Relaxed structures from a DFT study of these cases:
- F in place of one Cu atom in the top plane of the Cu(111) surface
- F in place of one Cu atom 2.1 Å below the Cu(111) surface
- F in place of one Cu atom 4.1 Å below the Cu(111) surface

They can include metastable forms, forms that only their symmetry keeps from distorting, and reference structures, such as a clean host or a free molecule. Many lattices were held, and may come from another functional. Learned potentials proposed many of the starting structures, and made any amorphous part.

A slab (53 Cu and 1 F atoms), relaxed in rev-vdW-DF2 with the first 18 atoms held:
54
Lattice="7.6515 0 0 -3.8258 6.6264 0 0 0 23.9" pbc="T T F"
Cu 0 0 5.5
Cu 2.55 0 5.5
Cu 5.101 0 5.5
Cu -1.275 2.209 5.5
Cu 1.275 2.209 5.5
Cu 3.826 2.209 5.5
Cu -2.55 4.418 5.5
Cu 0 4.418 5.5
Cu 2.55 4.418 5.5
Cu 0 1.472 7.583
Cu 2.551 1.472 7.583
Cu 5.101 1.472 7.583
Cu -1.275 3.681 7.583
Cu 1.275 3.681 7.583
Cu 3.826 3.681 7.583
Cu -2.551 5.89 7.583
Cu 0 5.89 7.583
Cu 2.55 5.89 7.583
Cu 1.276 0.738 9.666
Cu 3.825 0.737 9.668
Cu 6.378 0.737 9.668
Cu 0.004 2.944 9.672
Cu 2.547 2.943 9.672
Cu 5.102 2.945 9.66
Cu 1.275 5.149 9.667
Cu -1.275 5.153 9.664
Cu 3.827 5.153 9.664
Cu 3.829 2.207 11.75
Cu -2.548 4.416 11.745
Cu 0 0.001 11.752
Cu 2.555 0.001 11.753
Cu 1.277 2.203 11.784
Cu 6.376 2.208 11.75
Cu 0.004 4.421 11.754
Cu 2.549 4.42 11.754
Cu 1.276 6.624 11.759
Cu 5.104 1.458 13.847
Cu -1.26 3.686 13.814
Cu 3.817 3.686 13.814
Cu -2.547 5.897 13.813
Cu -0.023 1.461 13.854
Cu 2.58 1.461 13.854
Cu 1.279 3.714 13.852
Cu 0.022 5.886 13.868
Cu 2.536 5.887 13.866
Cu 0.004 2.967 15.849
Cu 2.553 2.965 15.849
Cu 5.103 2.985 15.844
Cu 3.848 5.151 15.849
Cu 1.279 0.75 15.875
Cu 3.776 0.741 15.937
Cu 6.434 0.743 15.937
Cu -1.295 5.152 15.85
F 5.105 0.279 17.307

A slab (53 Cu and 1 F atoms), relaxed in rev-vdW-DF2 with the first 18 atoms held:
54
Lattice="7.6515 0 0 -3.8258 6.6264 0 0 0 23.9" pbc="T T F"
Cu 0 0 5.5
Cu 2.55 0 5.5
Cu 5.101 0 5.5
Cu -1.275 2.209 5.5
Cu 1.275 2.209 5.5
Cu 3.826 2.209 5.5
Cu -2.55 4.418 5.5
Cu 0 4.418 5.5
Cu 2.55 4.418 5.5
Cu 0 1.472 7.583
Cu 2.551 1.472 7.583
Cu 5.101 1.472 7.583
Cu -1.275 3.681 7.583
Cu 1.275 3.681 7.583
Cu 3.826 3.681 7.583
Cu -2.551 5.89 7.583
Cu 0 5.89 7.583
Cu 2.55 5.89 7.583
Cu 1.275 0.736 9.672
Cu 3.826 0.738 9.671
Cu 6.376 0.737 9.674
Cu -0.001 2.944 9.674
Cu 2.55 2.946 9.668
Cu 5.102 2.944 9.663
Cu -1.276 5.153 9.671
Cu 1.277 5.152 9.67
Cu 3.824 5.153 9.668
Cu 1.28 2.212 11.765
Cu 3.827 2.21 11.753
Cu 6.37 2.213 11.771
Cu 0.002 4.42 11.765
Cu 2.546 4.419 11.762
Cu 5.1 4.415 11.753
Cu -1.273 6.625 11.764
Cu 1.273 6.623 11.765
Cu 3.826 6.621 11.764
Cu 0.003 1.471 13.82
Cu 3.812 3.688 13.825
Cu 2.566 1.462 13.852
Cu 5.084 1.454 13.851
Cu -1.269 3.705 13.851
Cu 1.271 3.71 13.869
Cu -2.534 5.882 13.851
Cu 0.01 5.884 13.883
Cu 2.525 5.88 13.868
Cu 1.251 0.749 15.867
Cu 6.401 0.744 15.864
Cu 0.004 2.917 15.864
Cu 2.552 2.947 15.859
Cu 5.094 2.947 15.874
Cu 3.823 5.148 15.857
Cu 3.875 0.763 15.951
Cu -1.277 5.093 15.951
F -0.37 6.1 17.381

A slab (53 Cu and 1 F atoms), relaxed in rev-vdW-DF2 with the first 18 atoms held:
54
Lattice="7.6515 0 0 -3.8258 6.6264 0 0 0 23.9" pbc="T T F"
Cu 0 0 5.5
Cu 2.55 0 5.5
Cu 5.101 0 5.5
Cu -1.275 2.209 5.5
Cu 1.275 2.209 5.5
Cu 3.826 2.209 5.5
Cu -2.55 4.418 5.5
Cu 0 4.418 5.5
Cu 2.55 4.418 5.5
Cu 0 1.472 7.583
Cu 2.551 1.472 7.583
Cu 5.101 1.472 7.583
Cu -1.275 3.681 7.583
Cu 1.275 3.681 7.583
Cu 3.826 3.681 7.583
Cu -2.551 5.89 7.583
Cu 0 5.89 7.583
Cu 2.55 5.89 7.583
Cu 1.271 0.738 9.667
Cu 3.826 0.734 9.665
Cu 6.379 0.738 9.666
Cu 0 2.94 9.667
Cu 2.551 2.944 9.664
Cu 5.1 2.944 9.664
Cu -1.274 5.153 9.665
Cu 1.273 5.153 9.665
Cu 3.825 5.152 9.664
Cu 2.533 0.007 11.723
Cu 5.117 0.007 11.724
Cu 3.825 2.202 11.744
Cu -2.548 4.417 11.745
Cu -0.001 4.399 11.725
Cu 2.546 4.417 11.745
Cu 1.278 2.21 11.764
Cu 6.372 2.21 11.764
Cu 3.825 6.621 11.763
F -0.004 5.891 13.64
Cu -0.001 1.47 13.849
Cu 2.549 1.475 13.833
Cu 5.101 1.475 13.833
Cu -1.28 3.676 13.834
Cu 1.278 3.676 13.834
Cu 3.825 3.678 13.819
Cu -2.555 5.885 13.834
Cu 2.554 5.885 13.833
Cu 1.29 0.724 15.885
Cu 3.825 0.74 15.92
Cu 6.359 0.724 15.885
Cu 2.543 2.938 15.874
Cu 5.106 2.938 15.874
Cu -0.001 2.962 15.886
Cu -1.282 5.147 15.92
Cu 1.279 5.148 15.919
Cu 3.825 5.157 15.873

A slab (53 Cu and 1 F atoms), relaxed in rev-vdW-DF2 with the first 18 atoms held:
54
Lattice="7.6515 0 0 -3.8258 6.6264 0 0 0 23.9" pbc="T T F"
Cu 0 0 5.5
Cu 2.55 0 5.5
Cu 5.101 0 5.5
Cu -1.275 2.209 5.5
Cu 1.275 2.209 5.5
Cu 3.826 2.209 5.5
Cu -2.55 4.418 5.5
Cu 0 4.418 5.5
Cu 2.55 4.418 5.5
Cu 0 1.472 7.583
Cu 2.551 1.472 7.583
Cu 5.101 1.472 7.583
Cu -1.275 3.681 7.583
Cu 1.275 3.681 7.583
Cu 3.826 3.681 7.583
Cu -2.551 5.89 7.583
Cu 0 5.89 7.583
Cu 2.55 5.89 7.583
Cu 0 2.898 9.636
Cu -1.316 5.177 9.635
Cu 1.315 5.176 9.636
Cu 1.281 0.739 9.677
Cu 3.826 0.738 9.666
Cu 6.37 0.74 9.677
Cu 2.552 2.944 9.666
Cu 5.099 2.944 9.666
Cu 3.825 5.146 9.677
F -0.003 4.417 11.315
Cu 3.825 2.208 11.744
Cu 2.544 0.009 11.763
Cu 5.105 0.009 11.763
Cu 1.28 2.199 11.763
Cu 6.369 2.199 11.763
Cu 2.56 4.416 11.763
Cu 5.088 4.416 11.763
Cu 3.825 6.626 11.758
Cu -0.001 1.48 13.833
Cu 2.551 1.472 13.833
Cu 5.098 1.472 13.833
Cu -1.275 3.681 13.827
Cu 1.273 3.681 13.827
Cu 3.825 3.678 13.833
Cu -2.545 5.885 13.833
Cu -0.001 5.887 13.827
Cu 2.542 5.885 13.833
Cu 1.274 0.735 15.889
Cu 3.825 0.733 15.894
Cu 6.374 0.735 15.889
Cu -0.002 2.946 15.879
Cu 2.547 2.945 15.894
Cu 5.101 2.945 15.894
Cu -1.275 5.151 15.879
Cu 1.272 5.151 15.88
Cu 3.824 5.152 15.889
